Relaxed surfaces of PbO (P4/nmm)

Miller indices refer to the conventional cell with roughly a = 4.0 Å, c = 5.0 Å. A slab's termination, or an adsorbate's site, needn't be the most stable one. Unless it was free, the lattice is the bulk crystal's, which may come from another functional.

A (001) slab (8 O and 8 Pb atoms), relaxed in r2SCAN+rVV10 with the first 6 atoms held:
16
Lattice="3.9785 0 0 0 3.9785 0 0 0 31.8249" pbc="T T F"
O 2.984 0.995 13.406
O 0.995 2.984 13.406
Pb 2.984 2.984 14.591
Pb 0.995 0.995 17.234
O 2.984 0.995 18.418
O 0.995 2.984 18.418
Pb 0.995 0.995 7.19
O 2.984 0.995 8.379
O 0.995 2.984 8.379
Pb 2.984 2.984 9.567
Pb 0.995 0.995 12.222
Pb 2.984 2.984 19.603
Pb 0.995 0.995 22.258
O 2.984 0.995 23.446
O 0.995 2.984 23.446
Pb 2.984 2.984 24.635
